Relaxed structures: amorphous In19Si17Se64

A learned potential made each cell by melting and quenching, and DFT then relaxed it at 0 K.

A cell of the glass, with its volume free (In18Se63Si17), relaxed in r2SCAN+rVV10:
98
Lattice="14.4759 0 0 0 14.4759 0 0 0 14.4759" pbc="T T T"
Si 0.428 10.54 0.092
Si 12.365 2.688 0.3
Se 4.416 6.764 0.593
Se 0.137 12.74 0.647
Se 2.35 9.527 0.661
Se 11.779 4.933 0.76
Si 0.782 7.856 0.942
Se 13.347 9.091 0.978
Se 2.451 3.604 1.259
Se 7.152 3.114 1.554
Se 9.008 10.415 1.613
Si 6.675 10.469 1.742
Se 13.379 1.565 1.943
Si 3.012 5.661 2.026
Se 5.75 12.491 2.09
In 4.699 3.069 2.346
In 6.133 6.783 2.542
Se 11.77 12.217 2.52
Se 8.745 6.507 2.592
Se 8.796 14.17 2.586
Se 1.167 6.761 2.873
In 11.336 0.431 3.122
Si 9.56 12.106 3.081
Se 6.143 9.234 3.584
Se 5.07 0.852 3.724
Se 9.944 2.697 3.902
Se 4.34 5.304 3.907
In 9.127 8.851 4.08
Se 1.602 1.226 4.172
In 7.566 1.66 4.311
Se 11.948 8.892 4.308
Se 12.092 5.385 4.641
Se 0.317 11.561 4.844
In 9.249 5.222 4.945
In 12.056 11.486 5.123
Se 9.171 11.418 5.202
Si 3.47 0.921 5.428
Se 6.812 4.096 5.443
Se 13.009 3.384 5.49
Se 12.075 14.247 5.651
In 0.599 13.974 5.815
Se 0.836 7.416 6.357
In 11.587 7.379 6.414
Se 8.925 7.537 6.37
Se 3.437 13.329 6.407
In 10.718 2.019 6.511
In 0.622 9.945 6.93
Se 8.118 0.997 6.964
Se 3.909 2.429 7.021
Si 7.693 3.242 7.375
Se 9.693 4.288 7.56
Se 12.451 10.31 7.607
Se 0.347 0.733 8.08
In 13.709 3.298 8.071
Si 0.19 6.588 8.373
Se 12.423 6.138 8.499
In 3.959 0.307 8.596
Se 4.006 7.403 8.647
Se 2.353 10.86 8.612
Se 1.232 4.649 8.92
Se 6.196 3.684 9.068
Se 11.592 2.19 9.217
In 12.645 14.301 9.291
Se 13.116 11.647 9.478
Si 2.531 8.857 9.656
Se 8.908 6.199 10.019
Se 0.395 8.114 10.039
Se 10.425 9.017 10.243
Se 9.87 13.748 10.241
Se 5.942 14.177 10.18
Se 6.829 9.273 10.392
Se 2.361 0.341 10.64
Si 5.079 7.802 10.632
Si 7.229 4.838 10.74
In 10.795 11.413 10.903
Si 8.584 8.126 11.245
Si 4.342 0.201 11.718
Se 3.494 9.024 11.724
Se 5.528 5.892 11.843
Se 12.273 6.328 11.916
Se 13.537 14.462 11.958
Se 8.462 3.465 12.142
Se 0.175 10.728 12.278
In 10.894 14.442 12.535
Se 4.546 2.222 12.758
In 10.019 5.542 12.935
Se 13.909 3.092 13.148
Si 13.539 12.5 13.117
Se 3.895 13.022 13.299
Si 13.38 5.296 13.536
Se 8.643 7.697 13.475
Se 11.306 11.93 13.482
Se 7.618 13.777 13.463
Se 0.942 6.368 13.678
In 6.831 1.824 13.784
Se 6.175 10.218 14
Si 5.873 12.525 14.241
Se 10.347 1.72 14.309

A cell of the glass, with its volume free (In20Se65Si17), relaxed in r2SCAN+rVV10:
102
Lattice="14.4409 0 0 0 14.4409 0 0 0 14.4409" pbc="T T T"
Se 3.3 5.361 0.01
Se 10.371 5.714 0.248
Se 13.137 14.183 0.306
Se 11.847 9.096 0.648
In 1.062 6.575 1.039
Se 6.832 6.677 1.018
Se 4.461 9.16 1.334
In 5.538 11.571 1.35
Se 1.448 1.515 1.49
Se 1.11 9.104 1.497
Se 11.036 2.233 1.607
In 4.066 0.721 1.668
Se 8.084 10.964 1.774
Se 7.69 0.311 1.918
Si 8.849 6.176 1.862
Si 13.473 9.428 2.257
In 3.823 4.854 2.57
Se 13.906 11.595 2.852
Si 8.394 12.839 2.912
Se 4.132 12.993 2.952
Se 5.212 2.701 3.067
Se 9.571 7.948 3.13
Se 10.646 13.573 3.163
Si 10.579 3.628 3.306
Se 8.474 4.454 3.362
Se 12.271 5.145 3.36
Se 1.444 5.383 3.484
Si 4.56 8.781 3.548
Se 5.172 6.572 4.076
Si 11.319 6.993 4.273
Se 13.105 8.414 4.294
Si 12.324 12.38 4.261
Se 1.365 2.35 4.722
Se 2.573 9.122 4.671
Se 6.175 9.922 4.689
Se 7.604 12.89 5.038
Se 13.416 14.153 5.181
Se 10.799 2.539 5.306
In 9.432 0.163 5.605
In 4.66 2.022 5.585
In 2.835 6.616 5.616
Se 2.544 0.521 5.679
Se 11.635 11.19 6.059
Se 10.929 6.853 6.519
In 4.522 9.928 6.648
Si 1.536 3.483 6.678
In 9.729 4.604 6.656
Se 6.842 1.234 6.904
Se 3.729 4.163 6.888
Se 0.403 5.483 6.909
Si 12.441 13.158 7.006
Se 7.065 4.96 7.08
Se 2.608 11.594 7.45
Se 10.767 14.409 7.833
Se 3.792 7.726 7.981
Si 7.329 2.971 8.279
Se 0.637 2.335 8.401
Se 14.046 12.919 8.551
Se 9.563 2.957 8.768
Se 7.957 8.429 8.751
Se 13.851 8.736 8.811
In 1.869 9.336 8.846
Se 5.971 11.357 8.77
Si 0.284 4.502 9.1
Si 3.846 11.981 9.381
In 7.1 6.028 9.57
In 12.861 10.948 9.727
Se 10.161 11.494 9.709
Se 12.661 4.842 9.918
Se 3.5 14.101 9.999
Se 6.243 3.162 10.25
In 5.883 9.28 10.452
Se 1.85 5.175 10.571
In 9.384 9.192 10.825
Se 3.219 10.375 10.94
Se 12.014 14.311 11.136
Se 8.205 0.093 11.166
Se 5.174 6.808 11.227
Se 9.011 5.757 11.32
Si 10.041 13.204 11.352
In 8.712 3.056 11.487
Se 11.543 8.037 11.695
In 14.066 5.846 11.854
Se 1.089 1.55 12.256
Se 13.694 11.272 12.311
Se 11.151 2.852 12.542
In 3.863 13.781 12.539
Se 0.488 8.163 12.649
Se 7.525 9.552 12.599
In 7.272 6.905 12.925
Si 12.308 13.051 12.997
Si 12.942 9.157 13.07
Se 5.948 12.342 13.271
Se 10.217 12.269 13.451
Se 4.786 1.522 13.696
In 7.233 0.244 13.781
In 1.577 3.393 14.006
Se 1.983 12.726 13.969
Si 0.859 0.207 14.083
Se 7.819 3.042 14.061
Se 13.826 4.842 14.338
Si 10.053 3.451 14.374

A cell of the glass, with its volume free (In18Se63Si17), relaxed in r2SCAN+rVV10:
98
Lattice="14.3371 0 0 0 14.3371 0 0 0 14.3371" pbc="T T T"
Se 4.174 1.393 0.299
Se 3.154 4.881 0.279
Si 8.849 4.659 0.549
In 10.405 11.586 0.616
Si 7.065 11.187 0.851
In 4.102 13.184 1.188
Se 10.704 3.536 1.3
Se 6.884 3.661 1.272
Se 8.932 6.734 1.376
Se 8.311 12.889 1.567
Se 11.999 13.35 1.786
Se 1.614 13.834 1.798
Se 0.421 6.536 2.198
Se 10.714 9.48 2.249
Se 0.111 10.242 2.256
Si 2.214 5.142 2.374
Se 6.831 9.754 2.598
In 3.451 1.622 3.099
Se 1.387 3.216 3.181
Si 1.057 12.102 3.229
Se 5.388 13.935 3.403
Se 3.779 6.398 3.474
Si 10.641 3.882 3.575
Si 8.883 9.924 3.627
In 12.175 11.306 3.745
Se 11.103 1.701 4.049
Se 2.972 11.116 4.034
Se 5.356 3.178 4.339
Se 12.124 5.373 4.549
Se 8.731 4.671 4.605
Se 9.591 11.798 4.8
Se 14.025 12.857 4.838
Si 4.049 12.892 4.98
Si 4.265 5.025 5.209
Se 8.6 8.319 5.15
Se 2.59 0.255 5.573
Se 12.586 9.173 5.576
Si 10.413 5.328 6.049
Si 11.567 1.788 6.272
In 4.475 1.839 6.443
Se 5.72 6.198 6.491
Se 2.613 4.236 6.579
Se 4.725 9.759 6.615
Se 6.793 0.501 6.723
Se 13.759 2.087 6.724
In 10.131 9.822 6.662
Se 5.401 12.059 6.681
Se 10.607 14.19 6.909
Se 10.449 3.48 7.483
Se 10.634 6.891 7.695
Se 1.824 7.93 7.65
In 13.948 9.69 7.702
Se 1.512 11.646 7.83
Si 2.979 9.861 8.043
In 4.449 5.038 8.421
Se 11.468 11.069 8.643
In 12.934 3.503 8.695
Se 7.855 9.791 8.72
Si 6.496 0.974 8.88
Se 4.606 2.338 8.998
In 8.588 7.373 9.35
In 11.272 13.885 9.355
Se 7.229 5.164 9.594
Se 8.356 1.841 9.858
Se 13.569 5.634 9.95
Se 13.779 13.483 10.106
Se 1.36 1.986 10.237
Se 3.581 10.004 10.292
Se 6.031 13.58 10.35
Se 13.874 9.208 10.377
In 1.838 7.942 10.464
In 9.658 10.474 10.495
Se 11.802 1.991 10.587
In 1.127 11.358 10.575
Se 3.424 5.843 10.722
In 1.232 4.42 11.006
Si 13.843 1.129 11.241
Si 7.87 0.163 11.301
Se 10.213 7.996 11.368
Se 9.726 13.087 11.416
Si 6.967 5.07 11.879
Se 5.439 3.357 12.087
Se 9.082 4.492 12.598
Se 6.128 6.966 12.711
Se 12.111 11.224 12.931
Se 1.471 11.91 13.12
In 8.493 7.766 13.402
Se 1.998 8.094 13.378
Se 8.315 10.37 13.413
Se 7.88 0.785 13.493
Se 13.843 1.308 13.462
Se 0.975 4.469 13.728
Se 12.746 7.502 13.769
Si 6.202 2.275 13.936
In 14.207 9.788 13.897
Se 5.051 11.321 14.136
In 13.603 13.158 14.066
Si 0.403 6.709 14.263

A cell of the glass, with its volume free (In20Se65Si17), relaxed in r2SCAN+rVV10:
102
Lattice="14.4907 0 0 0 14.4907 0 0 0 14.4907" pbc="T T T"
Se 4.09 11.623 0.08
Se 2.408 4.734 0.523
Se 3.117 0.928 0.552
Se 6.464 6.704 0.64
Se 8.712 9.81 0.641
Se 9.704 1.747 0.736
Se 6.26 2.964 0.686
Se 2.797 8.596 0.725
In 6.616 11.282 0.698
Se 13.923 3.072 0.769
In 11.39 3.686 1.012
Se 12.593 14.143 1.272
Se 0.778 12.138 1.436
Si 1.974 6.651 1.611
Se 14.187 7.12 1.712
Si 4.729 1.806 1.91
In 0.567 9.619 2.169
Si 10.781 0.588 2.328
In 3.27 12.965 2.337
In 4.875 7.815 2.448
In 7.302 4.745 2.512
Se 9.95 5.395 2.486
Se 12.321 10.493 2.64
Si 13.327 12.536 2.69
Se 5.657 0.001 3.078
Se 6.098 10.069 3.139
Se 9.47 13.539 3.286
Se 3.724 2.907 3.6
Se 2.895 6.527 3.683
Se 11.772 1.926 3.968
Se 9.394 9.274 3.955
Se 4.061 10.91 3.994
Se 7.515 2.686 4.426
Se 13.968 4.542 4.366
Se 6.258 6.31 4.396
In 9.924 3.698 4.538
In 0.032 7.073 4.541
Si 4.064 0.856 4.603
Se 2.298 13.993 4.569
Se 0.937 9.551 4.766
Se 13.525 13.113 4.909
In 8.427 7.343 5.353
In 12.871 10.279 5.36
In 10.938 13.845 5.412
Se 7.406 12.344 5.518
Si 8.814 10.572 5.733
Se 12.15 7.669 5.803
Se 1.53 2.36 6.221
Si 0.352 4.32 6.417
In 5.524 10.801 6.44
Se 9.374 5.252 6.608
Se 10.745 11.449 6.614
In 6.899 4.006 6.668
Se 4.903 1.035 6.753
Se 4.367 4.737 6.948
Se 1.447 6.236 7.014
Se 7.744 9.167 7.22
Se 10.117 1.08 7.268
Si 3.454 2.733 7.379
Se 3.65 9.209 7.382
In 13.674 7.224 7.925
Se 14.314 9.937 7.945
Se 13.218 3.985 7.997
Se 1.642 12.488 8.673
Se 5.165 12.202 8.794
Si 3.371 10.831 8.874
Se 7.025 3.007 9.135
Si 10.089 -0.001 9.229
Se 8.646 12.607 9.33
Se 2.822 2.276 9.586
Se 10.987 9.658 9.572
Se 12.054 13.384 9.684
Se 10.551 5.432 9.752
Si 13.275 9.576 9.924
In 3.466 14.164 9.932
In 0.258 3.269 9.987
Se 7.043 6.822 10.033
Si 10.598 11.741 10.296
Se 13.674 7.451 10.505
Si 6.606 4.624 10.65
Se 2.788 10.02 10.919
Si 1.352 11.794 10.909
Se 9.306 1.102 11.035
Si 8.979 6.312 11.12
Se 5.673 0.305 11.348
In 10.671 3.342 11.289
Se 13.047 1.941 11.6
Se 4.56 4.452 11.572
Se 13.793 11.088 11.605
Se 6.799 10.357 11.894
In 7.611 12.917 11.898
Se 0.915 4.661 12.056
Se 1.887 13.643 12.071
Se 8.196 4.511 12.396
Se 9.917 7.878 12.511
Se 10.211 11.694 12.574
Si 8.753 9.823 12.886
Si 13.652 3.666 13.092
Se 11.725 4.97 13.213
In 4.75 13.974 13.609
In 4.793 5.045 14.067
Se 7.319 13.731 14.465

A cell of the glass, with its volume free (In18Se63Si17), relaxed in r2SCAN+rVV10:
98
Lattice="14.3014 0 0 0 14.3014 0 0 0 14.3014" pbc="T T T"
Se 7.813 0.228 0.023
Se 0.149 0.976 0.315
Se 9.422 3.684 0.26
Se 5.583 4.236 0.747
Se 8.955 11.34 0.955
Se 9.692 7.195 1.11
Si 8.994 1.699 1.256
Se 2.965 12.14 1.341
Se 13.144 11.32 1.728
Se 11.101 0.912 1.839
Se 3.379 1.778 1.888
In 8.022 4.786 2.149
Se 5.946 9.775 2.076
Si 1.115 1.597 2.297
In 10.916 12.547 2.339
In 4.816 7.502 2.486
Se 13.273 7.249 2.736
In 8.128 8.631 2.791
Se 0.435 3.677 2.863
In 4.301 13.886 2.902
Si 11.041 7.119 2.961
In 0.93 12.394 3.019
Se 7.835 2.218 3.223
Se 6.739 13.095 3.237
Se 10.721 4.865 3.594
Se 2.591 6.833 3.625
Se 6.883 6.411 3.817
In 13.225 9.61 3.787
Se 0.482 0.353 4.098
In 9.946 1.004 4.315
In 2.553 4.149 4.273
Se 10.243 8.717 4.353
Se 1.621 10.212 4.373
Se 4.913 3.317 4.828
Se 10.12 12.814 4.779
Si 5.852 12.57 5.266
Se 3.784 13.457 5.383
Se 5.922 10.276 5.688
Si 10.884 4.787 5.855
Se 12.735 10.748 6.048
Se 11.25 2.485 6.142
In 2.66 7.089 6.276
Si 0.629 10.432 6.46
Se 1.826 4.631 6.839
Se 12.649 5.687 6.974
Se 9.173 5.828 6.963
Se 7.102 13.275 7.065
In 4.421 4.15 7.198
Se 5.15 6.837 7.201
Se 9.408 10.34 7.268
Si 7.26 11.022 7.364
Se 0.872 8.424 7.508
Se 1.563 12.2 7.501
Se 7.569 2.651 7.859
Si 10.925 6.087 8.428
In 10 2.066 8.506
Se 4.275 2.577 9.268
Se 10.631 14.041 9.365
In 5.032 8.148 9.495
In 9.007 9.191 9.509
Se 6.518 10.426 9.465
Se 3.805 13.14 9.586
Se 12.78 10.694 9.745
In 0.325 12.516 9.746
Si 6.437 2.265 9.762
Se 10.477 4.298 9.946
Se 11.239 7.738 9.86
Se 7.508 6.907 9.95
Se 14.205 0.755 10.109
Se 2.97 9.45 10.416
Se 7.089 0.196 10.596
Se 14.244 4.257 10.585
Si 12.181 0.316 10.952
Se 3.911 5.884 10.98
Si 3.471 11.492 11.154
Si 5.063 13.836 11.329
Se 9.403 11.288 11.353
Si 12.204 3.92 11.483
Se 7.221 3.521 11.567
Si 11.723 11.136 11.644
Se 0.77 7.659 12.149
Se 1.453 11.936 12.189
Se 8.138 6.887 12.258
Se 11.461 1.973 12.367
Se 3.961 1.193 12.511
Si 0.085 5.521 12.516
Se 5.211 11.944 12.61
Se 12.282 13.064 12.702
In 5.766 5.59 12.822
Si 2.695 6.615 12.818
Se 11.631 9.394 13.186
Se 12.24 5.358 13.254
Se 7.54 8.886 13.379
Si 9.51 10.174 13.414
In 6.249 2.128 13.604
Se 1.783 4.789 13.862
In 2.212 13.939 13.881
Se 4.288 7.72 14.031

A cell of the glass, with its volume free (In20Se65Si17), relaxed in r2SCAN+rVV10:
102
Lattice="14.3396 0 0 0 14.3396 0 0 0 14.3396" pbc="T T T"
Se 14.3 5.932 0.01
Se 3.609 6.237 0.235
Si 1.656 7.452 0.277
Se 8.175 1.803 0.523
Si 14.018 0.66 0.554
In 10.021 6.693 0.555
In 7.474 12.256 0.62
Se 5.993 9.986 1.066
In 3.159 0.138 1.216
Se 11.821 0.492 1.206
Se 3.936 2.787 1.357
Se 2.581 11.39 1.448
Se 13.264 10.61 1.542
Se 7.533 5.942 1.569
Se 10.012 9.247 1.608
Se 0.862 0.205 2.396
Se 5.275 13.357 2.366
Si 8.552 0.921 2.55
Se 1.632 7.971 2.544
In 7.671 8.44 2.478
Si 0.926 10.118 2.462
Si 4.595 11.201 2.506
Se 8.867 12.975 2.717
Se 11.258 5.78 2.826
Se 1.141 4.407 3.183
Si 3.326 3.836 3.389
Se 4.722 5.599 3.687
In 12.565 12.922 3.681
Se 6.72 1.631 3.77
Se 10.197 1.974 3.802
In 8.837 5.498 3.806
In 10.925 8.31 3.945
Se 4.756 10.056 4.481
Se 0.794 10.997 4.586
Se 8.454 7.924 4.943
Si 8.391 2.139 5.213
Se 13.325 7.68 5.188
Se 11.35 10.713 5.217
Se 14.066 1.223 5.304
Se 3.589 2.559 5.272
In 1.081 3.439 5.615
Si 13.396 9.885 5.712
Se 8.136 4.276 6.009
Se 4.675 13.643 6.032
In 5.3 4.951 6.119
Si 5.28 11.452 6.27
Se 7.515 11.066 6.572
Se 8.487 0.614 6.845
Se 12.134 3.509 7.007
Se 5.554 7.458 7.071
Se 1.305 5.471 7.281
Si 14.233 0.43 7.368
Se 1.261 12.859 7.366
In 10.678 1.518 7.885
Se 13.942 9.883 7.932
Si 3.537 13.065 7.921
In 13.633 7.224 7.969
Se 12.338 13.722 8.046
Se 4.001 10.83 8.055
Se 4.977 4.152 8.589
Se 0.958 1.817 8.801
Se 11.223 6.616 8.758
Si 8.125 11.162 8.784
Se 9.899 9.771 8.889
Si 11.552 4.402 9.004
Si 5.625 6.305 8.979
Se 7.923 6.119 9.463
Se 4.164 0.135 9.583
Se 9.792 3.175 9.739
In 0.088 12.184 9.726
Se 8.609 13.197 9.74
In 1.243 4.935 9.837
Se 0.654 7.461 10.323
Se 6.619 10.455 10.435
Se 4.503 7.419 10.598
In 8.507 8.434 10.621
Se 13.185 4.004 10.659
Se 0.553 0.493 10.797
Se 2.317 11.596 11.055
Si 2.671 13.813 11.216
Se 12.407 11.336 11.275
Se 11.388 0.727 11.512
Se 2.64 3.633 11.574
Si 7.882 12.104 11.62
In 13.205 6.342 11.903
In 8.177 5.143 11.986
In 4.529 5.404 12.16
Se 6.275 3.594 12.563
Si 12.167 13.243 12.57
Se 11.546 8.087 12.799
Se 6.583 13.433 12.83
Se 3.5 0.584 13.001
Se 8.008 7.592 13.013
Se 10.536 4.612 13.141
Se 9.264 10.942 13.066
Se 1.646 9.151 13.163
In 13.458 9.784 13.382
Se 0.012 13.309 13.35
In 10.518 1.987 13.687
Se 14 2.672 14.001
In 1.947 3.945 14.215
Se 10.721 12.745 14.287
